Relaxed structures: P-3m1 Ni2In3(0001) on Fd-3m Si(111)

3 cells of Ni2In3(0001) on 4 of Si(111), with [01-10] along [10-1]; the film is strained by +1.3% and +1.3% in the plane and −0.4% along its normal. The learned potential PET-MAD placed the film on the substrate, for up to three pairs of terminations. DFT then relaxed up to 6 Å on each side of the interface, with the rest of the substrate held and the rest of the film rigid, and the same atoms of each slab alone.

The interface (4 H, 27 In, 18 Ni and 64 Si atoms), relaxed in r2SCAN+rVV10:
113
Lattice="7.6806 0 0 -3.8403 6.6516 0 0 0 53.76" pbc="T T F"
H 0.012 0.006 6.603
H 3.852 0.006 6.603
H -1.909 3.332 6.603
H 1.932 3.332 6.603
Si 0.009 0.004 8.097
Si 3.849 0.004 8.097
Si -1.912 3.33 8.097
Si 1.929 3.33 8.097
Si 1.928 1.111 8.853
Si 5.768 1.111 8.853
Si 0.008 4.437 8.853
Si 3.848 4.437 8.853
Si 1.929 1.112 11.202
Si 5.77 1.112 11.202
Si 0.009 4.438 11.202
Si 3.85 4.438 11.202
Si 0.01 2.22 11.982
Si 3.85 2.22 11.982
Si -1.911 5.546 11.982
Si 1.93 5.546 11.982
Si 0 2.217 14.329
Si 3.84 2.217 14.329
Si -1.92 5.543 14.329
Si 1.92 5.543 14.329
Si 0 0 15.113
Si 3.84 0 15.113
Si -1.92 3.326 15.113
Si 1.92 3.326 15.113
Si 0 0 17.464
Si 3.84 0 17.464
Si -1.92 3.326 17.464
Si 1.92 3.326 17.464
Si 1.92 1.109 18.248
Si 5.76 1.109 18.248
Si 0 4.434 18.248
Si 3.84 4.434 18.248
Si 1.92 1.109 20.6
Si 5.76 1.109 20.6
Si 0 4.434 20.6
Si 3.84 4.434 20.6
Si 0 2.217 21.384
Si 3.84 2.217 21.384
Si -1.92 5.543 21.384
Si 1.92 5.543 21.384
Si 0 2.217 23.735
Si 3.84 2.217 23.735
Si -1.92 5.543 23.735
Si 1.92 5.543 23.735
Si 0 0 24.519
Si 3.84 0 24.519
Si -1.92 3.326 24.519
Si 1.92 3.326 24.519
Si 0.018 0.027 26.86
Si 1.916 3.325 26.914
Si 5.721 3.33 26.86
Si 0.008 6.618 26.86
Si 5.756 1.107 27.609
Si 1.961 1.083 27.672
Si -0.048 4.406 27.671
Si 3.834 4.485 27.67
Si 5.753 1.107 29.947
Si 1.971 1.032 30.039
Si -0.102 4.42 30.039
Si 3.868 4.521 30.038
Si 0.029 2.159 30.689
Si 3.863 2.276 30.686
Si 1.845 5.539 30.69
Si -1.929 5.54 31.167
In 0.495 1.25 33.058
In 4.398 3.135 33.059
In 0.817 5.573 33.058
Ni -1.934 5.537 33.511
Ni 5.743 1.101 34.35
Ni 1.902 3.321 34.304
In 3.129 1.027 34.821
In -0.698 3.399 34.824
In 3.272 5.527 34.824
Ni 0.602 1.125 35.628
Ni 4.447 3.29 35.628
Ni 0.65 5.536 35.627
In -1.94 5.535 36.653
In 5.74 1.1 36.807
In 1.899 3.318 36.786
In 0.617 1.097 38.273
In 4.458 3.314 38.273
In 0.617 5.531 38.273
Ni 5.738 1.097 39.393
Ni 1.898 3.314 39.393
Ni -1.942 5.531 39.393
In 3.177 1.096 40.129
In -0.663 3.314 40.129
In 3.177 5.531 40.129
Ni 0.618 1.097 40.867
Ni 4.458 3.314 40.867
Ni 0.618 5.531 40.867
In 5.738 1.097 41.987
In 1.898 3.314 41.987
In -1.943 5.532 41.987
In 0.619 1.095 43.522
In 4.459 3.312 43.522
In 0.619 5.53 43.522
Ni 5.74 1.093 44.563
Ni 1.9 3.31 44.563
Ni -1.94 5.527 44.563
In 3.182 1.092 45.417
In -0.659 3.309 45.417
In 3.182 5.527 45.417
Ni 0.627 1.093 46.107
Ni 4.467 3.31 46.107
Ni 0.627 5.527 46.107
In 5.747 1.096 47.188
In 1.907 3.313 47.188
In -1.933 5.53 47.188

The strained slab of P-3m1 Ni2In3(0001) alone (27 In and 18 Ni atoms), relaxed in r2SCAN+rVV10:
45
Lattice="7.6806 0 0 -3.8403 6.6516 0 0 0 28" pbc="T T F"
In 0.623 1.105 6.939
In 4.463 3.322 6.939
In 0.623 5.539 6.939
Ni 5.742 1.104 7.987
Ni 1.902 3.322 7.987
Ni -1.939 5.539 7.987
In 3.181 1.103 8.705
In -0.66 3.32 8.705
In 3.181 5.537 8.705
Ni 0.62 1.103 9.556
Ni 4.461 3.32 9.557
Ni 0.62 5.537 9.557
In 5.74 1.103 10.585
In 1.9 3.321 10.585
In -1.94 5.538 10.585
In 0.616 1.1 12.143
In 4.457 3.317 12.143
In 0.616 5.534 12.143
Ni 5.737 1.1 13.262
Ni 1.897 3.317 13.262
Ni -1.943 5.534 13.262
In 3.176 1.099 13.998
In -0.664 3.317 13.998
In 3.176 5.534 13.998
Ni 0.617 1.1 14.736
Ni 4.457 3.317 14.736
Ni 0.617 5.534 14.736
In 5.737 1.1 15.856
In 1.896 3.317 15.856
In -1.944 5.535 15.856
In 0.617 1.098 17.391
In 4.458 3.315 17.391
In 0.617 5.533 17.391
Ni 5.739 1.096 18.433
Ni 1.899 3.313 18.433
Ni -1.941 5.53 18.433
In 3.181 1.095 19.286
In -0.66 3.313 19.286
In 3.181 5.53 19.286
Ni 0.626 1.096 19.976
Ni 4.466 3.313 19.976
Ni 0.626 5.531 19.976
In 5.746 1.099 21.057
In 1.906 3.316 21.057
In -1.934 5.533 21.057
